Relaxed structures from a DFT study of interstitial H in amorphous In-Ga-Zn oxide (In:Ga:Zn = 3:1:1)

They can include metastable forms and reference structures, such as a clean host or a free molecule. Learned potentials proposed many of the starting structures, and made any amorphous part.

A periodic cell (Ga14HIn42O98Zn14, charge +1), relaxed in r2SCAN:
169
Lattice="12.9995 0 0 0 12.9995 0 0 0 12.9995" pbc="T T T"
O 5.005 5.569 0.134
O 2.403 2.442 0.184
O 12.481 2.359 0.177
In 0.789 4.054 0.392
In 1.69 11.323 0.415
In 9.007 4.632 0.642
O 9.017 12.422 0.628
O 9.739 2.633 0.71
O 8.68 9.474 0.701
O 8.118 6.752 0.772
In 12.736 8.856 0.826
Zn 3.776 1.184 0.924
In 5.556 3.858 1.113
O 3.574 10.404 1.069
O 11.381 10.767 1.121
Ga 5.236 11.26 1.117
Zn 6.949 8.535 1.197
O 2.428 4.846 1.361
O 0.247 6.895 1.43
O 10.93 7.897 1.577
Zn 4.892 6.711 1.746
O 0.988 0.021 1.758
O 3.104 7.731 1.831
O 4.827 12.873 1.818
In 11.396 2.419 1.937
O 7.406 4.148 1.96
O 0.873 10.193 2.033
O 12.489 4.383 2.114
Ga 1.84 6.395 2.129
O 6.544 10.401 2.059
Ga 9.086 0.015 2.334
O 4.462 2.484 2.308
Ga 11.604 6.197 2.287
O 9.941 5.313 2.408
In 10 9.696 2.392
O 10.872 0.467 2.611
In 12.354 11.878 2.66
O 6.348 7.501 2.812
O 7.748 1.126 2.931
In 8.272 6.537 2.943
O 4.769 5.143 2.971
In 2.747 9.62 2.985
In 3.076 3.892 3.21
In 5.58 0.974 3.467
O 9.085 11.427 3.459
In 8.007 3.139 3.589
In 1.834 0.441 3.7
O 9.111 8.341 3.718
O 1.601 5.574 3.799
O 1.557 2.568 3.898
O 11.192 2.928 3.943
O 11.629 10.232 4.025
In 7.162 10.79 4.003
O 11.786 6.649 4.082
O 2.429 11.426 4.088
In 0.014 3.982 4.21
O 7.663 5.209 4.543
Zn 5.867 8.213 4.511
O 1.554 8.674 4.472
O 4.301 9.461 4.489
O 5.908 12.256 4.627
O 0.076 12.622 4.613
O 3.704 0.802 4.673
O 6.158 2.769 4.684
In 5.547 5.043 4.912
In 0.567 6.908 5.082
Zn 10.322 11.3 5.088
In 10.683 8.148 5.155
Ga 10.517 1.945 5.314
O 8.807 2.555 5.414
O 3.628 4.153 5.414
In 0.589 10.379 5.355
In 4.105 11.539 5.394
O 6.898 9.476 5.517
O 5.113 6.948 5.841
O 10.307 0.125 5.912
O 0.103 4.853 6.144
Zn 8.798 5.015 6.122
In 3.316 8.396 6.051
In 3.392 2.192 6.157
Ga 6.974 2.34 6.312
O 9.427 6.925 6.322
O 9.839 9.824 6.282
O 11.973 2.227 6.437
O 12.438 8.225 6.434
O 1.992 6.918 6.605
Zn 8.191 8.7 6.628
O 2.409 10.275 6.604
In 12.608 0.237 6.656
O 1.846 0.533 6.763
H 2.269 12.66 6.847
O 12.42 11.192 6.924
O 7.335 0.671 7.04
O 7.343 3.954 7.221
In 2.695 5.05 7.188
Ga 9.072 0.205 7.324
O 5.187 2.174 7.263
Ga 11.971 3.929 7.29
O 10.169 4.292 7.327
O 4.351 11.943 7.462
O 2.301 3.048 7.81
O 4.592 5.282 8.058
In 5.637 7.062 8.075
O 7.56 7.642 8.138
In 10.892 10.395 8.102
In 0.224 7.303 8.153
O 3.968 8.413 8.207
In 5.556 0.405 8.342
Zn 5.631 3.784 8.447
In 9.647 6.853 8.386
O 9.303 11.767 8.433
O 9.581 1.44 8.641
In 3.129 10.461 8.558
O 12.75 0.654 8.78
In 1.894 1.195 8.84
In 8.782 3.38 8.801
O 1.673 5.903 8.92
O 9.826 8.873 9.018
O 12.44 3.681 9.055
O 11.59 6.502 9.142
O 1.206 8.78 9.303
O 1.956 12.063 9.377
Zn 11.442 1.837 9.537
Zn 2.722 7.525 9.534
O 9.026 5.29 9.612
O 6.797 2.88 9.662
O 3.946 1.024 9.778
Zn 0.12 12.086 9.943
O 6.663 12.549 9.855
In 1.324 4.193 10.025
O 6.677 9.607 10.011
O 11.85 10.703 10.005
Ga 8.5 9.387 10.122
In 8.778 12.836 10.199
O 5.875 6.419 10.418
O 4.124 10.69 10.476
In 11.279 4.957 10.61
O 1.493 2.13 10.672
O 10.356 3.023 10.701
O 3.423 4.355 10.722
Ga 5.897 11.111 10.678
Zn 0.04 9.218 10.768
Zn 3.293 12.399 10.787
In 7.814 5.871 11.164
O 8.304 7.913 11.249
Zn 6.136 8.212 11.25
O 10.662 0.287 11.262
O 3.306 7.235 11.304
O 8.958 10.886 11.264
In 3.572 2.414 11.361
Ga 4.386 5.753 11.429
Ga 6.89 2.545 11.461
O 8.191 1.298 11.596
O 0.173 4.898 11.609
O 11.54 8.964 12.045
In 11.093 11.288 12.044
O 0.167 12.134 12.034
Ga 9.922 1.815 12.082
O 7.488 4.138 12.201
O 10.088 5.75 12.157
O 1.381 9.407 12.388
O 5.345 2.362 12.488
O 6.262 11.313 12.51
O 2.853 12.895 12.549
In 0.908 1.03 12.602
In 9.803 7.786 12.77
In 3.332 8.639 12.809
O 5.417 8.456 12.967
Ga 8.05 11.064 12.991

A periodic cell (Ga14HIn42O98Zn14, charge +1), relaxed in HSE06:
169
Lattice="12.9995 0 0 0 12.9995 0 0 0 12.9995" pbc="T T T"
Ga 8.066 11.062 0.003
O 2.425 2.437 0.143
O 4.968 5.555 0.14
O 12.53 2.333 0.224
In 0.783 4.038 0.4
In 1.686 11.31 0.423
In 8.991 4.651 0.65
O 8.979 12.441 0.643
O 9.774 2.674 0.683
O 8.679 9.482 0.736
O 8.122 6.764 0.817
In 12.73 8.859 0.83
Zn 3.805 1.185 0.886
In 5.549 3.855 1.096
O 3.565 10.392 1.088
O 11.377 10.783 1.113
Ga 5.229 11.247 1.123
Zn 6.939 8.543 1.231
O 2.398 4.831 1.376
O 0.239 6.906 1.433
O 10.933 7.906 1.576
O 0.992 0.003 1.767
Zn 4.894 6.709 1.751
O 4.84 12.873 1.797
In 11.388 2.428 1.937
O 7.396 4.104 1.933
O 3.084 7.721 1.852
O 0.87 10.182 2.03
O 12.48 4.395 2.11
Ga 1.819 6.383 2.134
O 6.509 10.386 2.091
Ga 9.077 0.01 2.345
O 4.468 2.487 2.289
Ga 11.6 6.204 2.294
O 9.934 5.323 2.408
In 10.023 9.697 2.413
O 10.86 0.477 2.599
In 12.338 11.903 2.643
O 6.348 7.489 2.839
O 7.735 1.115 2.936
O 4.76 5.135 2.968
In 8.282 6.551 2.964
In 2.721 9.61 2.997
In 3.085 3.888 3.203
In 5.569 0.971 3.445
O 9.077 11.421 3.464
In 7.963 3.126 3.577
In 1.824 0.455 3.694
O 9.154 8.325 3.73
O 1.592 5.585 3.807
O 1.565 2.579 3.857
O 11.252 2.894 3.945
O 11.641 10.291 3.993
In 7.158 10.821 4
O 11.797 6.667 4.078
O 2.418 11.432 4.086
In 0.034 3.988 4.189
O 7.644 5.196 4.526
Zn 5.84 8.233 4.523
O 1.518 8.709 4.518
O 4.26 9.457 4.508
O 5.881 12.26 4.603
O 0.087 12.643 4.614
O 3.687 0.81 4.657
O 6.148 2.744 4.679
In 5.539 5.071 4.892
In 0.562 6.909 5.101
Zn 10.334 11.285 5.098
In 10.667 8.09 5.197
Ga 10.522 1.938 5.302
In 0.62 10.468 5.313
O 8.814 2.555 5.368
O 3.653 4.15 5.41
In 4.097 11.547 5.376
O 6.911 9.493 5.487
O 5.106 6.952 5.848
O 10.3 0.123 5.909
In 3.431 2.191 6.145
O 0.074 4.833 6.119
Zn 8.789 4.991 6.116
In 3.272 8.416 6.071
Ga 6.988 2.322 6.29
O 9.393 6.897 6.347
O 9.863 9.798 6.292
O 11.949 2.198 6.459
O 12.387 8.105 6.479
O 2.012 6.89 6.59
Zn 8.177 8.732 6.642
O 2.432 10.326 6.611
In 12.612 0.234 6.663
O 1.844 0.523 6.763
H 2.234 12.64 6.845
O 12.406 11.186 6.89
O 7.359 0.671 7.038
O 7.358 3.923 7.203
In 2.73 5.043 7.194
Ga 9.091 0.208 7.334
O 5.208 2.16 7.257
Ga 11.966 3.911 7.277
O 10.166 4.254 7.316
O 4.425 11.959 7.428
O 2.337 3.032 7.766
O 4.612 5.294 8.066
In 5.616 7.085 8.057
O 7.529 7.665 8.137
In 10.9 10.39 8.109
In 0.179 7.221 8.176
O 3.952 8.439 8.206
In 5.589 0.416 8.348
Zn 5.661 3.786 8.413
In 9.618 6.864 8.398
O 9.334 11.776 8.443
In 3.238 10.532 8.522
O 9.585 1.439 8.654
O 12.77 0.644 8.778
In 1.907 1.204 8.822
In 8.788 3.374 8.784
O 1.67 5.872 8.904
O 12.453 3.682 9.04
O 9.812 8.879 9.018
O 11.538 6.473 9.175
O 1.11 8.688 9.319
O 1.987 12.069 9.35
Zn 11.462 1.853 9.51
Zn 2.68 7.549 9.54
O 8.99 5.285 9.581
O 6.817 2.903 9.66
O 3.959 1.041 9.77
Zn 0.153 12.07 9.934
O 6.696 12.558 9.851
In 1.306 4.198 10.041
O 11.859 10.704 10.003
O 6.696 9.613 10.053
Ga 8.512 9.382 10.156
In 8.804 12.839 10.208
O 5.876 6.427 10.44
O 4.17 10.748 10.434
O 1.507 2.135 10.647
In 11.264 4.952 10.63
O 10.379 3.025 10.697
O 3.401 4.381 10.729
Ga 5.935 11.131 10.69
Zn 0.001 9.179 10.781
Zn 3.295 12.424 10.783
In 7.814 5.869 11.136
O 10.655 0.28 11.287
In 3.58 2.443 11.33
O 3.324 7.268 11.298
O 8.307 7.904 11.272
Zn 6.129 8.214 11.277
O 8.973 10.887 11.28
Ga 4.38 5.77 11.429
Ga 6.904 2.567 11.453
O 8.2 1.318 11.579
O 0.153 4.871 11.622
In 11.117 11.29 12.038
O 0.184 12.138 12.031
Ga 9.922 1.826 12.073
O 10.054 5.758 12.149
O 11.52 8.968 12.066
O 7.49 4.161 12.194
O 1.38 9.397 12.407
O 5.346 2.382 12.458
O 6.273 11.295 12.527
In 0.937 1.022 12.6
O 2.846 12.869 12.555
In 9.784 7.784 12.8
In 3.314 8.616 12.847
O 5.397 8.441 12.997

A periodic cell (Ga14HIn42O98Zn14, charge +1), relaxed in r2SCAN:
169
Lattice="12.9995 0 0 0 12.9995 0 0 0 12.9995" pbc="T T T"
O 5.003 5.566 0.115
O 12.493 2.338 0.161
O 2.416 2.433 0.167
In 0.804 4.045 0.355
In 1.714 11.334 0.419
O 8.096 6.681 0.522
In 9.085 4.581 0.602
O 8.991 12.433 0.639
O 9.744 2.576 0.719
O 8.676 9.431 0.659
In 12.763 8.875 0.835
Zn 3.826 1.18 0.908
In 5.642 3.856 1.059
Zn 6.939 8.539 1.097
O 3.597 10.416 1.1
O 11.388 10.778 1.094
Ga 5.262 11.264 1.144
O 2.426 4.86 1.35
O 0.252 6.909 1.42
O 10.939 7.916 1.563
O 1.005 0.026 1.736
Zn 4.874 6.688 1.743
O 3.107 7.723 1.85
In 11.426 2.393 1.925
O 4.849 12.86 1.89
O 7.455 4.224 1.983
O 0.902 10.2 2.028
O 12.483 4.391 2.087
Ga 1.825 6.392 2.139
O 6.53 10.375 2.109
Ga 9.065 0.02 2.341
O 4.512 2.508 2.265
Ga 11.597 6.2 2.252
O 9.911 5.354 2.4
In 10.014 9.695 2.366
O 10.853 0.467 2.614
In 12.36 11.902 2.63
O 6.368 7.511 2.739
In 8.232 6.507 2.891
O 7.748 1.162 2.961
O 4.782 5.144 2.975
In 2.772 9.638 3.002
In 3.091 3.889 3.171
O 9.074 11.419 3.439
In 5.608 1.033 3.455
In 8.047 3.194 3.615
In 1.847 0.464 3.69
O 9.073 8.338 3.672
O 1.564 2.578 3.835
O 1.589 5.579 3.805
O 11.186 2.937 3.92
O 11.66 10.27 3.968
In 7.245 10.609 4.019
O 11.768 6.674 4.056
O 2.38 11.434 4.104
In 0.015 3.994 4.186
Zn 5.851 8.18 4.484
O 1.56 8.689 4.471
O 4.331 9.52 4.498
O 3.787 0.761 4.637
O 7.65 5.246 4.58
O 0.062 12.705 4.552
O 6.18 2.792 4.688
O 6.057 12.248 4.784
In 5.525 5.002 4.925
Zn 10.395 11.347 5.048
In 0.541 6.931 5.079
In 10.623 8.115 5.172
Ga 10.52 1.927 5.279
In 0.596 10.41 5.331
O 8.822 2.599 5.44
O 3.595 4.088 5.399
In 3.926 11.627 5.521
O 6.918 9.374 5.563
H 6.517 12.607 5.584
O 10.266 0.143 5.846
O 5.067 6.926 5.786
In 3.312 8.404 6.03
O 0.062 4.859 6.129
In 3.322 2.15 6.182
Zn 8.764 5.09 6.192
O 9.845 9.866 6.19
Ga 6.985 2.371 6.328
O 11.919 2.247 6.448
O 12.411 8.219 6.439
O 9.439 6.954 6.451
In 12.788 0.316 6.61
O 1.99 6.923 6.576
O 2.433 10.271 6.607
O 1.91 0.659 6.697
Zn 8.245 8.732 6.765
O 12.418 11.261 6.844
O 7.304 0.6 6.886
In 2.661 5.054 7.149
O 5.176 2.147 7.243
Ga 9.079 0.245 7.277
O 7.322 3.959 7.268
Ga 11.904 3.951 7.274
O 10.12 4.368 7.426
O 4.526 11.86 7.506
O 2.326 3.136 7.98
O 4.575 5.249 7.996
In 5.61 7.012 7.992
In 10.905 10.438 8.026
In 0.151 7.28 8.168
O 7.5 7.589 8.171
O 3.981 8.401 8.195
In 5.583 0.435 8.397
O 9.33 11.815 8.382
Zn 5.585 3.754 8.466
In 3.186 10.466 8.548
O 9.518 1.476 8.617
In 9.555 6.845 8.581
O 12.758 0.632 8.759
In 1.953 1.09 8.762
O 9.66 8.981 8.794
In 8.759 3.426 8.891
O 1.638 5.911 8.902
O 12.408 3.687 9.026
O 11.539 6.554 9.257
O 1.189 8.756 9.278
O 1.984 11.997 9.406
Zn 11.457 1.849 9.471
Zn 2.687 7.501 9.482
O 6.735 2.777 9.648
O 3.983 0.965 9.789
O 8.957 5.265 9.838
O 6.717 12.507 9.844
In 1.362 4.081 9.883
Zn 0.124 12.07 9.904
O 11.851 10.678 9.95
O 6.696 9.549 10.145
Ga 8.521 9.367 10.153
In 8.824 12.833 10.167
O 5.846 6.363 10.395
O 4.175 10.647 10.492
O 1.53 2.02 10.625
O 10.4 2.988 10.709
O 3.43 4.331 10.705
In 11.34 4.931 10.665
Zn 0.065 9.207 10.743
Ga 5.939 11.11 10.714
Zn 3.309 12.35 10.809
O 8.726 7.77 11.017
Zn 5.639 8.225 11.03
O 3.509 7.368 11.202
O 10.685 0.251 11.257
In 3.572 2.382 11.339
O 8.985 10.88 11.253
Ga 4.359 5.716 11.413
In 7.667 5.987 11.363
Ga 6.895 2.506 11.455
O 0.298 4.819 11.526
O 8.222 1.286 11.572
O 11.607 8.986 12.036
In 11.138 11.263 12.006
O 0.208 12.113 12.007
Ga 9.958 1.779 12.078
O 7.46 4.095 12.239
O 10.459 5.67 12.409
O 1.415 9.402 12.39
O 5.346 2.318 12.485
O 6.286 11.338 12.547
In 0.93 1.024 12.555
O 2.911 12.885 12.568
In 9.922 7.725 12.717
O 5.405 8.464 12.916
In 3.319 8.641 12.859
Ga 8.089 11.053 12.973

A periodic cell (Ga14HIn42O98Zn14, charge +1), relaxed in HSE06:
169
Lattice="12.9995 0 0 0 12.9995 0 0 0 12.9995" pbc="T T T"
O 2.44 2.429 0.134
O 4.965 5.549 0.128
O 12.544 2.318 0.205
In 0.807 4.03 0.356
In 1.704 11.325 0.432
O 8.097 6.675 0.549
In 9.075 4.589 0.609
O 9.779 2.606 0.688
O 8.668 9.44 0.7
O 8.958 12.448 0.65
In 12.752 8.877 0.839
Zn 3.852 1.186 0.874
In 5.647 3.85 1.03
Zn 6.927 8.551 1.128
O 3.58 10.407 1.113
O 11.379 10.788 1.092
Ga 5.243 11.258 1.143
O 2.4 4.844 1.365
O 0.245 6.919 1.422
O 10.941 7.915 1.558
O 1.003 0.01 1.751
Zn 4.876 6.684 1.752
In 11.423 2.401 1.922
O 3.088 7.714 1.865
O 4.854 12.865 1.874
O 7.448 4.184 1.961
O 0.896 10.188 2.026
O 12.479 4.399 2.081
Ga 1.807 6.381 2.141
O 6.484 10.37 2.134
O 4.525 2.52 2.245
Ga 9.059 0.012 2.349
Ga 11.598 6.205 2.265
O 9.912 5.356 2.394
In 10.034 9.683 2.392
O 10.842 0.475 2.603
In 12.341 11.926 2.617
O 6.378 7.498 2.756
In 8.244 6.512 2.896
O 7.731 1.146 2.958
O 4.77 5.149 2.99
In 2.746 9.624 3.011
In 3.107 3.891 3.169
In 5.592 1.04 3.434
O 9.068 11.405 3.437
In 8.005 3.176 3.601
In 1.846 0.474 3.68
O 9.127 8.299 3.687
O 1.589 2.585 3.816
O 1.581 5.586 3.808
O 11.26 2.89 3.924
O 11.669 10.326 3.939
In 7.228 10.66 4.004
O 11.785 6.681 4.058
O 2.395 11.445 4.086
In 0.041 3.996 4.163
Zn 5.834 8.198 4.486
O 1.518 8.727 4.513
O 4.294 9.508 4.507
O 3.776 0.769 4.627
O 7.641 5.227 4.557
O 0.091 12.702 4.566
O 6.17 2.775 4.68
O 6.044 12.269 4.782
In 5.528 5.024 4.915
In 0.545 6.924 5.102
Zn 10.395 11.316 5.066
In 10.612 8.035 5.218
Ga 10.524 1.905 5.264
In 0.62 10.497 5.287
O 8.83 2.593 5.392
O 3.622 4.089 5.412
O 6.931 9.404 5.517
In 3.931 11.64 5.496
H 6.5 12.623 5.582
O 10.231 0.127 5.828
O 5.087 6.934 5.799
In 3.279 8.43 6.044
O 0.036 4.825 6.099
In 3.339 2.156 6.181
Zn 8.765 5.047 6.178
O 9.88 9.817 6.21
Ga 6.992 2.354 6.304
O 11.888 2.193 6.478
O 2.037 6.891 6.541
O 9.385 6.919 6.475
O 12.364 8.08 6.487
In 12.809 0.309 6.625
O 2.457 10.32 6.606
O 1.915 0.694 6.708
Zn 8.228 8.75 6.743
O 12.407 11.253 6.823
O 7.31 0.597 6.881
O 5.185 2.144 7.236
O 7.335 3.929 7.243
In 2.722 5.063 7.169
Ga 9.081 0.235 7.278
Ga 11.906 3.918 7.254
O 10.123 4.315 7.404
O 4.567 11.903 7.463
O 2.362 3.15 7.982
O 4.614 5.285 8.024
In 5.604 7.064 7.978
In 10.913 10.431 8.04
In 0.098 7.204 8.21
O 7.475 7.667 8.184
O 3.964 8.437 8.191
In 5.601 0.458 8.405
Zn 5.618 3.764 8.432
O 9.346 11.811 8.385
In 3.275 10.539 8.511
O 9.514 1.462 8.62
In 9.519 6.859 8.589
O 12.781 0.623 8.762
In 1.964 1.108 8.761
O 9.699 8.972 8.844
In 8.766 3.415 8.867
O 1.64 5.9 8.885
O 12.425 3.679 9.007
O 11.482 6.501 9.276
O 1.095 8.677 9.296
Zn 11.465 1.853 9.438
O 2.011 12.008 9.383
Zn 2.656 7.537 9.492
O 6.751 2.782 9.636
O 3.994 0.986 9.787
O 8.883 5.266 9.78
O 6.739 12.521 9.834
In 1.36 4.085 9.876
Zn 0.154 12.061 9.906
O 11.858 10.691 9.959
Ga 8.531 9.366 10.171
O 6.712 9.566 10.181
In 8.842 12.83 10.168
O 5.852 6.389 10.444
O 4.213 10.707 10.448
O 1.545 2.028 10.615
O 10.405 2.99 10.69
O 3.417 4.358 10.712
In 11.341 4.911 10.674
Ga 5.969 11.134 10.722
Zn 0.028 9.187 10.761
Zn 3.309 12.375 10.808
O 8.698 7.777 11.056
Zn 5.673 8.238 11.081
O 3.487 7.38 11.216
O 10.677 0.246 11.271
In 3.58 2.416 11.313
O 8.993 10.883 11.268
Ga 6.905 2.515 11.438
Ga 4.353 5.741 11.42
In 7.685 5.973 11.354
O 0.287 4.785 11.527
O 8.227 1.295 11.554
In 11.15 11.269 12.008
O 0.217 12.121 12.014
Ga 9.951 1.787 12.06
O 11.584 8.992 12.059
O 7.46 4.1 12.234
O 10.39 5.671 12.36
O 1.408 9.399 12.408
In 0.958 1.02 12.55
O 5.349 2.328 12.456
O 6.292 11.325 12.559
O 2.899 12.861 12.577
In 9.9 7.723 12.739
In 3.296 8.624 12.886
O 5.376 8.458 12.954
Ga 8.099 11.051 12.983

A periodic cell (Ga14HIn42O98Zn14, charge +1), relaxed in r2SCAN:
169
Lattice="12.9995 0 0 0 12.9995 0 0 0 12.9995" pbc="T T T"
O 5.017 5.58 0.135
O 12.491 2.368 0.156
O 2.414 2.461 0.154
In 0.816 4.061 0.361
In 1.678 11.345 0.42
In 9.035 4.618 0.638
O 8.977 12.438 0.626
O 9.745 2.619 0.711
O 8.101 6.737 0.72
O 8.65 9.481 0.703
In 12.718 8.889 0.834
Zn 3.8 1.207 0.903
In 5.58 3.861 1.094
O 3.561 10.426 1.077
O 11.35 10.775 1.114
Ga 5.222 11.279 1.092
Zn 6.934 8.532 1.156
O 2.431 4.882 1.353
O 0.235 6.93 1.415
O 10.904 7.922 1.584
O 0.964 0.043 1.738
Zn 4.861 6.702 1.75
O 3.103 7.758 1.842
O 4.861 12.895 1.81
In 11.422 2.414 1.919
O 7.42 4.164 1.966
O 0.864 10.215 2.039
O 12.477 4.415 2.073
Ga 1.824 6.425 2.119
O 6.458 10.361 2.084
Ga 9.067 0.04 2.322
O 4.465 2.513 2.292
Ga 11.597 6.217 2.264
O 9.93 5.339 2.41
In 9.96 9.708 2.404
O 10.85 0.475 2.596
In 12.335 11.891 2.637
O 6.349 7.516 2.782
In 8.253 6.532 2.928
O 7.72 1.114 2.973
O 4.767 5.165 3.001
In 2.757 9.66 3.001
In 3.072 3.916 3.2
In 5.533 1.003 3.492
O 9.038 11.441 3.455
In 7.986 3.149 3.601
In 1.78 0.499 3.682
O 9.044 8.357 3.74
O 1.515 2.619 3.822
O 1.586 5.613 3.79
O 11.207 2.925 3.92
In 7.08 10.957 3.929
O 11.594 10.238 3.998
O 11.786 6.676 4.061
O 2.352 11.455 4.098
In 12.992 4.037 4.176
Zn 5.777 8.226 4.423
O 1.551 8.715 4.479
O 4.317 9.524 4.526
O 3.662 0.857 4.626
O 7.63 5.236 4.552
O 0.025 12.686 4.566
O 6.146 2.789 4.692
O 5.799 12.28 4.715
In 5.518 5.048 4.956
In 0.559 6.945 5.082
In 10.682 8.168 5.13
Zn 10.353 11.344 5.086
Ga 10.511 1.932 5.277
In 0.6 10.441 5.345
O 8.822 2.629 5.421
O 3.582 4.142 5.42
In 3.886 11.735 5.518
O 6.921 9.57 5.571
O 5.131 7.01 5.819
O 10.244 0.148 5.858
O 0.07 4.875 6.126
Zn 8.773 5.012 6.116
In 3.3 8.437 6.061
In 3.272 2.198 6.198
H 6.301 10.022 6.165
Ga 6.946 2.352 6.322
O 9.431 6.948 6.323
O 9.829 9.85 6.25
O 12.416 8.232 6.446
O 11.9 2.246 6.463
In 12.766 0.317 6.636
O 1.988 6.946 6.593
O 2.403 10.299 6.618
O 1.888 0.664 6.722
Zn 8.309 8.677 6.707
O 12.372 11.262 6.846
O 7.334 0.691 7.036
O 5.135 2.151 7.245
O 7.319 3.954 7.236
In 2.685 5.089 7.186
Ga 9.084 0.244 7.31
Ga 11.93 3.956 7.271
O 10.142 4.406 7.386
O 4.543 11.776 7.519
O 2.306 3.165 7.982
O 4.622 5.277 7.969
In 5.624 7.058 8.094
O 7.542 7.634 8.124
In 10.904 10.424 8.075
In 0.208 7.314 8.166
O 3.966 8.415 8.217
In 5.57 0.402 8.345
In 9.659 6.79 8.396
O 9.309 11.791 8.409
Zn 5.583 3.752 8.45
O 9.57 1.474 8.639
In 3.127 10.468 8.576
O 12.747 0.646 8.778
In 1.936 1.117 8.777
In 8.755 3.406 8.831
O 1.665 5.937 8.924
O 9.787 8.88 8.922
O 12.413 3.697 9.03
O 11.586 6.531 9.197
O 1.205 8.8 9.299
O 1.959 12.025 9.422
Zn 11.452 1.868 9.486
Zn 2.703 7.536 9.553
O 6.763 2.867 9.665
O 8.969 5.304 9.673
O 3.975 0.98 9.773
In 1.362 4.123 9.914
Zn 0.107 12.102 9.942
O 6.684 12.555 9.864
O 6.69 9.62 9.982
O 11.848 10.697 9.982
Ga 8.514 9.384 10.096
In 8.793 12.849 10.182
O 5.851 6.438 10.417
O 4.132 10.664 10.514
O 1.522 2.06 10.631
In 11.328 4.95 10.637
O 10.372 3.03 10.701
O 3.464 4.35 10.688
Ga 5.902 11.118 10.665
Zn 0.048 9.232 10.769
Zn 3.302 12.382 10.811
In 7.768 5.9 11.232
O 8.324 7.926 11.235
Zn 6.101 8.245 11.209
O 8.971 10.881 11.244
O 10.661 0.277 11.264
In 3.579 2.405 11.322
O 3.287 7.239 11.323
Ga 4.366 5.757 11.438
Ga 6.885 2.535 11.461
O 0.249 4.848 11.545
O 8.205 1.311 11.582
O 11.537 8.979 12.041
In 11.102 11.288 12.028
O 0.164 12.139 12.029
Ga 9.939 1.818 12.071
O 7.477 4.128 12.221
O 10.159 5.748 12.201
O 1.371 9.426 12.393
O 5.339 2.35 12.486
O 6.268 11.306 12.505
In 0.92 1.047 12.557
O 2.866 12.901 12.566
In 9.81 7.79 12.761
In 3.321 8.663 12.809
O 5.407 8.476 12.937
Ga 8.064 11.068 12.951
